Relaxed structures from a DFT study of Ru(PhEt)(chd) adsorbed on Ru(0001) precovered with 7.5 O per nm²

They can include metastable forms and reference structures, such as a clean host or a free molecule. Learned potentials proposed many of the starting structures, and made any amorphous part.

A slab (C14H18O12Ru101), relaxed in rev-vdW-DF2 with the first 50 atoms held:
145
Lattice="13.5531 0 0 -6.7765 11.7373 0 0 0 27.5" pbc="T T F"
Ru 0 1.565 6
Ru 2.711 1.565 6
Ru 5.421 1.565 6
Ru 8.132 1.565 6
Ru 10.842 1.565 6
Ru -1.355 3.912 6
Ru 1.355 3.912 6
Ru 4.066 3.912 6
Ru 6.777 3.912 6
Ru 9.487 3.912 6
Ru -2.711 6.26 6
Ru 0 6.26 6
Ru 2.711 6.26 6
Ru 5.421 6.26 6
Ru 8.132 6.26 6
Ru -4.066 8.607 6
Ru -1.355 8.607 6
Ru 1.355 8.607 6
Ru 4.066 8.607 6
Ru 6.776 8.607 6
Ru -5.421 10.955 6
Ru -2.711 10.955 6
Ru 0 10.955 6
Ru 2.711 10.955 6
Ru 5.421 10.955 6
Ru 1.355 0.782 8.138
Ru 4.066 0.782 8.138
Ru 6.777 0.782 8.138
Ru 9.487 0.782 8.138
Ru 12.198 0.782 8.138
Ru 0 3.13 8.138
Ru 2.711 3.13 8.138
Ru 5.421 3.13 8.138
Ru 8.132 3.13 8.138
Ru 10.843 3.13 8.138
Ru -1.355 5.477 8.138
Ru 1.355 5.477 8.138
Ru 4.066 5.477 8.138
Ru 6.777 5.477 8.138
Ru 9.487 5.477 8.138
Ru -2.711 7.825 8.138
Ru 0 7.825 8.138
Ru 2.711 7.825 8.138
Ru 5.421 7.825 8.138
Ru 8.132 7.825 8.138
Ru -4.066 10.172 8.138
Ru -1.355 10.172 8.138
Ru 1.355 10.172 8.138
Ru 4.066 10.172 8.138
Ru 6.777 10.172 8.138
Ru 0.012 1.577 10.274
Ru 2.703 1.568 10.287
Ru 5.44 1.563 10.293
Ru 8.132 1.573 10.256
Ru 10.839 1.55 10.279
Ru -1.342 3.909 10.275
Ru 1.353 3.902 10.254
Ru 4.067 3.902 10.281
Ru 6.789 3.918 10.259
Ru 9.473 3.896 10.3
Ru -0.009 6.248 10.285
Ru 8.118 6.25 10.299
Ru -2.699 6.267 10.258
Ru 2.713 6.28 10.297
Ru 5.438 6.263 10.258
Ru -4.05 8.614 10.262
Ru -1.367 8.597 10.297
Ru 1.365 8.599 10.251
Ru 4.078 8.596 10.254
Ru 6.765 8.598 10.301
Ru 2.704 10.947 10.315
Ru -5.41 10.955 10.259
Ru -2.725 10.952 10.285
Ru -0.001 10.957 10.252
Ru 5.412 10.955 10.286
Ru 6.761 0.74 12.4
Ru 9.575 0.74 12.401
Ru 12.115 0.733 12.401
Ru 1.363 0.765 12.412
Ru 4.067 0.847 12.39
Ru 2.796 3.137 12.384
Ru 5.357 3.091 12.39
Ru 10.809 3.111 12.364
Ru 8.174 3.159 12.445
Ru 9.44 5.444 12.382
Ru -1.361 5.516 12.443
Ru 1.39 5.498 12.368
Ru 4.042 5.483 12.369
Ru -0.018 7.767 12.379
Ru 2.662 7.804 12.425
Ru 5.482 7.838 12.446
Ru 8.084 7.795 12.38
Ru 1.323 10.144 12.437
Ru 6.741 10.146 12.371
Ru -4.032 10.172 12.432
Ru -1.401 10.168 12.367
Ru 4.076 10.261 12.397
Ru 0.008 3.131 12.472
Ru 6.822 5.498 12.473
Ru -2.67 7.84 12.452
O -0.062 1.482 13.625
O 8.226 1.522 13.606
O 6.698 3.847 13.634
O -1.444 3.909 13.63
O 1.499 3.986 13.635
O -4.114 8.567 13.636
O 4.079 8.702 13.596
O -5.449 10.912 13.632
O -2.783 6.24 13.651
O 5.357 6.228 13.652
O 1.281 8.523 13.676
O -0.101 10.91 13.666
H 3.861 0.203 14.257
C 4.096 1.163 14.839
H 2.01 1.692 15.159
H 6.199 0.575 15.266
H 3.433 3.965 15.271
H -1.831 8.766 15.44
C 3.029 1.862 15.52
C 5.346 1.177 15.575
H -4.157 9.357 15.736
C 3.316 3.235 16.095
H 0.483 8.378 16.153
H 0.133 10.098 16.384
C -1.608 8.797 16.521
C -3.884 9.913 16.637
Ru 3.814 0.23 16.724
H 2.443 3.574 16.672
H 5.275 4.019 16.68
C -0.125 9.086 16.732
H -5.773 10.985 16.702
C 5.298 1.88 16.811
H -1.849 7.784 16.896
C 4.583 3.203 16.962
C -2.568 9.769 17.165
C -4.805 10.841 17.185
H 6.16 1.73 17.47
H 0.17 8.993 17.788
H 4.332 3.36 18.023
C -2.218 10.573 18.288
C -4.453 11.615 18.334
H -1.203 10.537 18.683
H 1.622 0.6 18.752
C -3.158 11.469 18.882
H 3.927 0.357 19.72

A slab (C14H18O12Ru101), relaxed in rev-vdW-DF2 with the first 50 atoms held:
145
Lattice="13.5531 0 0 -6.7765 11.7373 0 0 0 27.5" pbc="T T F"
Ru 0 1.565 6
Ru 2.711 1.565 6
Ru 5.421 1.565 6
Ru 8.132 1.565 6
Ru 10.842 1.565 6
Ru -1.355 3.912 6
Ru 1.355 3.912 6
Ru 4.066 3.912 6
Ru 6.777 3.912 6
Ru 9.487 3.912 6
Ru -2.711 6.26 6
Ru 0 6.26 6
Ru 2.711 6.26 6
Ru 5.421 6.26 6
Ru 8.132 6.26 6
Ru -4.066 8.607 6
Ru -1.355 8.607 6
Ru 1.355 8.607 6
Ru 4.066 8.607 6
Ru 6.776 8.607 6
Ru -5.421 10.955 6
Ru -2.711 10.955 6
Ru 0 10.955 6
Ru 2.711 10.955 6
Ru 5.421 10.955 6
Ru 1.355 0.782 8.138
Ru 4.066 0.782 8.138
Ru 6.777 0.782 8.138
Ru 9.487 0.782 8.138
Ru 12.198 0.782 8.138
Ru 0 3.13 8.138
Ru 2.711 3.13 8.138
Ru 5.421 3.13 8.138
Ru 8.132 3.13 8.138
Ru 10.843 3.13 8.138
Ru -1.355 5.477 8.138
Ru 1.355 5.477 8.138
Ru 4.066 5.477 8.138
Ru 6.777 5.477 8.138
Ru 9.487 5.477 8.138
Ru -2.711 7.825 8.138
Ru 0 7.825 8.138
Ru 2.711 7.825 8.138
Ru 5.421 7.825 8.138
Ru 8.132 7.825 8.138
Ru -4.066 10.172 8.138
Ru -1.355 10.172 8.138
Ru 1.355 10.172 8.138
Ru 4.066 10.172 8.138
Ru 6.777 10.172 8.138
Ru 0.011 1.576 10.276
Ru 2.702 1.569 10.288
Ru 5.431 1.564 10.293
Ru 8.14 1.565 10.265
Ru 10.829 1.554 10.287
Ru -1.338 3.914 10.276
Ru 1.357 3.904 10.257
Ru 4.064 3.899 10.287
Ru 6.786 3.918 10.261
Ru 9.475 3.896 10.295
Ru -0.001 6.247 10.287
Ru -2.7 6.269 10.262
Ru 2.703 6.262 10.293
Ru 5.435 6.266 10.262
Ru 8.12 6.251 10.297
Ru -4.047 8.614 10.26
Ru -1.367 8.599 10.281
Ru 1.364 8.616 10.291
Ru 4.083 8.609 10.252
Ru 6.764 8.594 10.296
Ru -2.72 10.947 10.285
Ru 5.402 10.947 10.294
Ru -5.407 10.956 10.256
Ru 0.003 10.953 10.25
Ru 2.716 10.951 10.267
Ru 0.042 7.785 12.334
Ru 1.362 0.766 12.411
Ru 4.056 0.836 12.392
Ru 6.742 0.755 12.419
Ru 12.157 0.758 12.374
Ru 2.793 3.131 12.39
Ru 5.351 3.088 12.39
Ru 8.176 3.143 12.44
Ru 10.803 3.106 12.375
Ru 9.439 5.446 12.374
Ru -1.355 5.497 12.431
Ru 4.041 5.465 12.369
Ru 1.384 5.565 12.399
Ru 2.62 7.787 12.398
Ru 8.091 7.798 12.383
Ru -2.685 7.856 12.448
Ru 6.716 10.137 12.37
Ru -4.035 10.159 12.43
Ru -1.37 10.154 12.354
Ru 4.1 10.194 12.441
Ru 9.548 0.81 12.461
Ru 0 3.128 12.475
Ru 6.824 5.507 12.455
Ru 5.469 7.844 12.454
Ru 1.311 10.129 12.451
O -0.043 1.484 13.642
O -1.445 3.905 13.641
O 6.714 3.872 13.609
O 1.503 4.005 13.619
O -2.769 6.247 13.626
O 5.369 6.226 13.634
O 3.991 8.562 13.609
O -5.469 10.892 13.609
O 8.147 1.579 13.656
O -4.112 8.576 13.658
O -0.115 10.89 13.687
O 2.734 10.946 13.658
H 4.283 0.035 14.197
C 4.086 0.989 14.807
H 6.244 1.517 15.034
H 2.086 0.338 15.333
C 5.242 1.582 15.459
H -1.335 8.978 15.462
C 2.905 0.992 15.64
H 2.036 2.958 15.663
H 0.904 9.622 15.707
H 8.006 0.349 16.116
H -3.73 9.11 16.128
C 2.505 2.251 16.372
C -1.603 9.504 16.383
H 2.697 11.147 16.436
Ru -2.233 11.659 16.592
H 3.87 3.929 16.737
C 0.865 10.03 16.729
C 4.983 2.101 16.756
C -2.973 9.572 16.765
C 1.671 11.329 16.781
H 1.725 1.998 17.106
C 3.724 2.882 17.065
C -0.583 10.146 17.137
H 5.869 2.377 17.339
H 1.339 9.274 17.382
H 8.504 0.01 17.797
C -3.349 10.276 17.943
H 3.577 2.921 18.155
H -4.4 10.347 18.225
C -0.995 10.917 18.261
C -2.361 10.959 18.689
H -0.254 11.497 18.813
H -2.641 11.555 19.558

A slab (C14H18O12Ru101), relaxed in rev-vdW-DF2 with the first 50 atoms held:
145
Lattice="13.5531 0 0 -6.7765 11.7373 0 0 0 27.5" pbc="T T F"
Ru 0 1.565 6
Ru 2.711 1.565 6
Ru 5.421 1.565 6
Ru 8.132 1.565 6
Ru 10.842 1.565 6
Ru -1.355 3.912 6
Ru 1.355 3.912 6
Ru 4.066 3.912 6
Ru 6.777 3.912 6
Ru 9.487 3.912 6
Ru -2.711 6.26 6
Ru 0 6.26 6
Ru 2.711 6.26 6
Ru 5.421 6.26 6
Ru 8.132 6.26 6
Ru -4.066 8.607 6
Ru -1.355 8.607 6
Ru 1.355 8.607 6
Ru 4.066 8.607 6
Ru 6.776 8.607 6
Ru -5.421 10.955 6
Ru -2.711 10.955 6
Ru 0 10.955 6
Ru 2.711 10.955 6
Ru 5.421 10.955 6
Ru 1.355 0.782 8.138
Ru 4.066 0.782 8.138
Ru 6.777 0.782 8.138
Ru 9.487 0.782 8.138
Ru 12.198 0.782 8.138
Ru 0 3.13 8.138
Ru 2.711 3.13 8.138
Ru 5.421 3.13 8.138
Ru 8.132 3.13 8.138
Ru 10.843 3.13 8.138
Ru -1.355 5.477 8.138
Ru 1.355 5.477 8.138
Ru 4.066 5.477 8.138
Ru 6.777 5.477 8.138
Ru 9.487 5.477 8.138
Ru -2.711 7.825 8.138
Ru 0 7.825 8.138
Ru 2.711 7.825 8.138
Ru 5.421 7.825 8.138
Ru 8.132 7.825 8.138
Ru -4.066 10.172 8.138
Ru -1.355 10.172 8.138
Ru 1.355 10.172 8.138
Ru 4.066 10.172 8.138
Ru 6.777 10.172 8.138
Ru 0.006 1.56 10.245
Ru -2.689 6.266 10.247
Ru 8.132 1.544 10.251
Ru 2.708 1.558 10.262
Ru 5.438 1.554 10.28
Ru 10.844 1.55 10.277
Ru -1.341 3.926 10.262
Ru 1.356 3.901 10.334
Ru 4.069 3.922 10.263
Ru 6.778 3.899 10.271
Ru 9.491 3.915 10.284
Ru -0.009 6.261 10.337
Ru 2.72 6.261 10.253
Ru 5.408 6.257 10.286
Ru 8.132 6.268 10.255
Ru -4.055 8.596 10.283
Ru -1.355 8.608 10.262
Ru 1.363 8.601 10.259
Ru 4.07 8.595 10.296
Ru 6.764 8.604 10.255
Ru 5.433 10.949 10.278
Ru -5.424 10.964 10.281
Ru -2.698 10.956 10.312
Ru -0.001 10.965 10.274
Ru 2.715 10.958 10.284
Ru 6.846 5.412 12.332
Ru 8.11 7.859 12.327
Ru -4.06 10.171 12.326
Ru 4.055 10.216 12.332
Ru 12.13 0.732 12.364
Ru 1.379 0.754 12.403
Ru 9.569 0.792 12.373
Ru 5.419 3.149 12.431
Ru 10.851 3.113 12.364
Ru 8.167 3.227 12.424
Ru 1.314 5.45 12.408
Ru 4.087 5.476 12.418
Ru 9.39 5.456 12.407
Ru -2.726 7.844 12.402
Ru 2.724 7.835 12.407
Ru 5.418 7.822 12.396
Ru 1.389 10.17 12.426
Ru 6.784 10.164 12.375
Ru 4.047 0.738 12.462
Ru 6.788 0.788 12.478
Ru 2.687 3.116 12.454
Ru 0.001 3.179 12.457
Ru -1.32 5.459 12.465
Ru -0.018 7.812 12.457
Ru -1.402 10.175 12.463
O -0.075 1.484 13.597
O 8.285 1.61 13.622
O 2.686 6.245 13.635
O -2.788 6.255 13.618
O 2.676 1.505 13.706
O 5.417 1.587 13.672
O -1.436 3.862 13.694
O 4.09 3.956 13.678
O -1.423 8.609 13.699
O 1.42 8.61 13.672
O 0.023 10.938 13.666
O 8.088 4.723 13.812
H 3.578 10.313 14.35
C 7.922 7.926 14.549
C 7.917 9.389 14.55
C 6.622 7.266 14.638
C 5.383 8.021 14.713
H -4.68 9.916 14.69
C 6.683 10.162 14.67
H 6.598 6.192 14.82
H 8.832 7.378 14.811
H 6.778 11.218 14.933
H 4.48 7.478 15.007
C 5.451 9.453 15.017
H 11.633 0.519 15.336
C 4.172 10.179 15.31
H 3.512 9.506 15.885
C 4.284 11.551 15.958
H 10.058 0.243 16.094
Ru 6.84 8.651 16.41
H 4.771 11.485 16.942
H 6.136 6.304 17.814
H -4.955 10.414 17.753
H -3.752 8.24 17.914
H 8.611 6.255 17.985
C 6.698 7.224 18.005
C 8.056 9.487 17.968
C 5.935 8.394 18.329
C 6.672 9.615 18.316
H 4.849 8.389 18.447
H 6.174 10.579 18.43
C -4.658 8.354 18.53
C 8.096 7.034 18.567
H -4.305 8.632 19.541
H 8.021 6.646 19.599

A slab (C14H18O12Ru101, net moment 0.5 μB), relaxed in rev-vdW-DF2 with the first 50 atoms held:
145
Lattice="13.5531 0 0 -6.7765 11.7373 0 0 0 27.5" pbc="T T F"
Ru 0 1.565 6
Ru 2.711 1.565 6
Ru 5.421 1.565 6
Ru 8.132 1.565 6
Ru 10.842 1.565 6
Ru -1.355 3.912 6
Ru 1.355 3.912 6
Ru 4.066 3.912 6
Ru 6.777 3.912 6
Ru 9.487 3.912 6
Ru -2.711 6.26 6
Ru 0 6.26 6
Ru 2.711 6.26 6
Ru 5.421 6.26 6
Ru 8.132 6.26 6
Ru -4.066 8.607 6
Ru -1.355 8.607 6
Ru 1.355 8.607 6
Ru 4.066 8.607 6
Ru 6.776 8.607 6
Ru -5.421 10.955 6
Ru -2.711 10.955 6
Ru 0 10.955 6
Ru 2.711 10.955 6
Ru 5.421 10.955 6
Ru 1.355 0.782 8.138
Ru 4.066 0.782 8.138
Ru 6.777 0.782 8.138
Ru 9.487 0.782 8.138
Ru 12.198 0.782 8.138
Ru 0 3.13 8.138
Ru 2.711 3.13 8.138
Ru 5.421 3.13 8.138
Ru 8.132 3.13 8.138
Ru 10.843 3.13 8.138
Ru -1.355 5.477 8.138
Ru 1.355 5.477 8.138
Ru 4.066 5.477 8.138
Ru 6.777 5.477 8.138
Ru 9.487 5.477 8.138
Ru -2.711 7.825 8.138
Ru 0 7.825 8.138
Ru 2.711 7.825 8.138
Ru 5.421 7.825 8.138
Ru 8.132 7.825 8.138
Ru -4.066 10.172 8.138
Ru -1.355 10.172 8.138
Ru 1.355 10.172 8.138
Ru 4.066 10.172 8.138
Ru 6.777 10.172 8.138
Ru 5.418 1.549 10.275
Ru 0.02 1.561 10.296
Ru 2.706 1.574 10.254
Ru 8.149 1.579 10.275
Ru 10.833 1.567 10.286
Ru -1.355 3.903 10.291
Ru 1.372 3.92 10.251
Ru 4.052 3.896 10.297
Ru 6.79 3.909 10.275
Ru 9.48 3.905 10.251
Ru 2.696 6.25 10.301
Ru 8.124 6.245 10.287
Ru -2.709 6.276 10.299
Ru 0.016 6.26 10.258
Ru 5.434 6.268 10.259
Ru -4.059 8.599 10.253
Ru -1.345 8.596 10.252
Ru 1.347 8.598 10.3
Ru 4.082 8.614 10.263
Ru 6.766 8.598 10.301
Ru -2.72 10.946 10.311
Ru 5.41 10.947 10.281
Ru -5.421 10.959 10.257
Ru -0.008 10.955 10.282
Ru 2.721 10.954 10.264
Ru 12.192 0.837 12.332
Ru 4.148 0.745 12.392
Ru 6.692 0.732 12.399
Ru 1.327 0.752 12.425
Ru 9.506 0.778 12.429
Ru -0.072 3.068 12.402
Ru 5.392 3.112 12.358
Ru 10.941 3.113 12.404
Ru 2.754 3.156 12.44
Ru 4.018 5.442 12.379
Ru -1.378 5.481 12.371
Ru 6.773 5.514 12.446
Ru 9.525 5.488 12.374
Ru -2.766 7.804 12.425
Ru 0.058 7.833 12.435
Ru 2.662 7.794 12.386
Ru 8.117 7.765 12.383
Ru -4.102 10.144 12.438
Ru 1.315 10.146 12.37
Ru 4.115 10.177 12.444
Ru 6.719 10.171 12.38
Ru -1.346 10.259 12.388
Ru 8.141 3.129 12.477
Ru 1.396 5.497 12.472
Ru 5.46 7.844 12.457
O 2.809 1.526 13.613
O 8.063 1.479 13.631
O 1.279 3.845 13.625
O 6.688 3.908 13.638
O 9.652 3.971 13.643
O 5.345 6.236 13.648
O 4.016 8.569 13.637
O -1.347 8.699 13.594
O 2.686 10.916 13.616
O -0.064 6.231 13.656
O -4.143 8.525 13.691
O -5.533 10.921 13.668
H 0.808 9.486 14.935
H -2.191 11.533 14.977
H 6.139 1.61 15.568
H 3.854 2.73 15.618
H 1.875 8.31 15.689
H -3.387 9.474 15.722
C 1.15 9.117 15.919
H 5.177 3.874 15.959
C -2.381 11.377 16.043
H -0.627 7.805 16.072
H 1.9 11.159 16.078
C 4.646 2.989 16.337
C 5.623 1.818 16.52
C -3.055 10.202 16.466
C -0.038 8.528 16.643
C 1.818 10.259 16.707
C 4.908 0.577 16.983
H 2.856 9.986 16.981
H 6.403 2.087 17.25
H 4.161 3.253 17.29
Ru -1.069 10.274 17.503
C -3.268 9.964 17.848
C 1.043 10.585 17.968
C -0.077 8.442 18.063
H -3.769 9.053 18.176
C 4.691 0.324 18.37
H 1.327 11.511 18.477
H -0.627 7.658 18.587
C 0.496 9.543 18.777
C -2.77 10.893 18.801
H 5.104 1.015 19.108
H 0.403 9.617 19.862
H -2.892 10.7 19.868

A slab (C14H18O12Ru101, net moment 0.5 μB), relaxed in rev-vdW-DF2 with the first 50 atoms held:
145
Lattice="13.5531 0 0 -6.7765 11.7373 0 0 0 27.5" pbc="T T F"
Ru 0 1.565 6
Ru 2.711 1.565 6
Ru 5.421 1.565 6
Ru 8.132 1.565 6
Ru 10.842 1.565 6
Ru -1.355 3.912 6
Ru 1.355 3.912 6
Ru 4.066 3.912 6
Ru 6.777 3.912 6
Ru 9.487 3.912 6
Ru -2.711 6.26 6
Ru 0 6.26 6
Ru 2.711 6.26 6
Ru 5.421 6.26 6
Ru 8.132 6.26 6
Ru -4.066 8.607 6
Ru -1.355 8.607 6
Ru 1.355 8.607 6
Ru 4.066 8.607 6
Ru 6.776 8.607 6
Ru -5.421 10.955 6
Ru -2.711 10.955 6
Ru 0 10.955 6
Ru 2.711 10.955 6
Ru 5.421 10.955 6
Ru 1.355 0.782 8.138
Ru 4.066 0.782 8.138
Ru 6.777 0.782 8.138
Ru 9.487 0.782 8.138
Ru 12.198 0.782 8.138
Ru 0 3.13 8.138
Ru 2.711 3.13 8.138
Ru 5.421 3.13 8.138
Ru 8.132 3.13 8.138
Ru 10.843 3.13 8.138
Ru -1.355 5.477 8.138
Ru 1.355 5.477 8.138
Ru 4.066 5.477 8.138
Ru 6.777 5.477 8.138
Ru 9.487 5.477 8.138
Ru -2.711 7.825 8.138
Ru 0 7.825 8.138
Ru 2.711 7.825 8.138
Ru 5.421 7.825 8.138
Ru 8.132 7.825 8.138
Ru -4.066 10.172 8.138
Ru -1.355 10.172 8.138
Ru 1.355 10.172 8.138
Ru 4.066 10.172 8.138
Ru 6.777 10.172 8.138
Ru 9.48 3.905 10.249
Ru 5.416 1.548 10.279
Ru 0.02 1.561 10.296
Ru 2.706 1.574 10.256
Ru 8.149 1.579 10.275
Ru 10.833 1.566 10.285
Ru -1.355 3.903 10.289
Ru 1.373 3.92 10.251
Ru 4.052 3.893 10.297
Ru 6.79 3.908 10.274
Ru 8.125 6.246 10.286
Ru -2.709 6.276 10.297
Ru 0.016 6.261 10.257
Ru 2.695 6.25 10.299
Ru 5.434 6.268 10.256
Ru -4.058 8.6 10.252
Ru -1.343 8.596 10.254
Ru 1.346 8.598 10.302
Ru 4.081 8.614 10.262
Ru 6.766 8.599 10.299
Ru -2.718 10.948 10.314
Ru 5.409 10.947 10.282
Ru -5.42 10.96 10.258
Ru -0.008 10.955 10.286
Ru 2.721 10.954 10.264
Ru 12.192 0.838 12.332
Ru 4.151 0.74 12.402
Ru 6.692 0.734 12.402
Ru 1.324 0.751 12.426
Ru 9.508 0.773 12.431
Ru -0.073 3.068 12.4
Ru 5.393 3.113 12.361
Ru 10.941 3.114 12.402
Ru 2.753 3.157 12.443
Ru 4.015 5.441 12.375
Ru -1.377 5.481 12.367
Ru 6.771 5.513 12.437
Ru 9.526 5.487 12.37
Ru -2.755 7.805 12.416
Ru 0.061 7.837 12.446
Ru 2.664 7.794 12.387
Ru 8.112 7.763 12.381
Ru 1.316 10.144 12.373
Ru -4.101 10.156 12.434
Ru 4.112 10.178 12.447
Ru 6.718 10.171 12.379
Ru -1.345 10.261 12.395
Ru 8.143 3.132 12.476
Ru 1.397 5.496 12.47
Ru 5.46 7.844 12.45
O 2.808 1.525 13.61
O 8.067 1.483 13.624
O 1.274 3.844 13.626
O 6.689 3.911 13.64
O 9.656 3.967 13.649
O 5.338 6.235 13.642
O 4.022 8.568 13.638
O -1.346 8.701 13.601
O 2.676 10.908 13.621
O -0.062 6.227 13.655
O -4.134 8.537 13.657
O -5.539 10.921 13.674
H -2.275 5.76 15.186
H 6.377 5.508 15.902
H 8.725 4.647 15.958
C 8.538 5.719 16.047
C 7.206 6.207 16.017
C 6.953 7.599 16.122
H -1.299 7.852 16.114
H 5.929 7.973 16.099
C -2.512 6.043 16.23
C 9.641 6.607 16.225
C -4.179 8 16.345
C 8.041 8.487 16.323
H 7.855 9.556 16.439
H -3.357 8.7 16.495
H -2.522 5.093 16.791
H -0.454 6.438 16.752
C -1.417 6.965 16.754
H -1.628 7.297 17.782
Ru 8.163 6.912 17.908
H 7.735 4.421 19.235
H 5.817 6.105 19.329
H 10.07 5.362 19.361
C 7.918 5.47 19.478
C 6.844 6.413 19.531
H 6.449 8.531 19.546
C 9.23 6.029 19.58
C 7.231 7.779 19.683
H -3.095 7.644 20.279
H -4.836 9.172 20.351
C -4.034 7.146 20.565
C 8.36 8.166 20.619
H -3.856 6.708 21.566
H 7.963 8.248 21.649
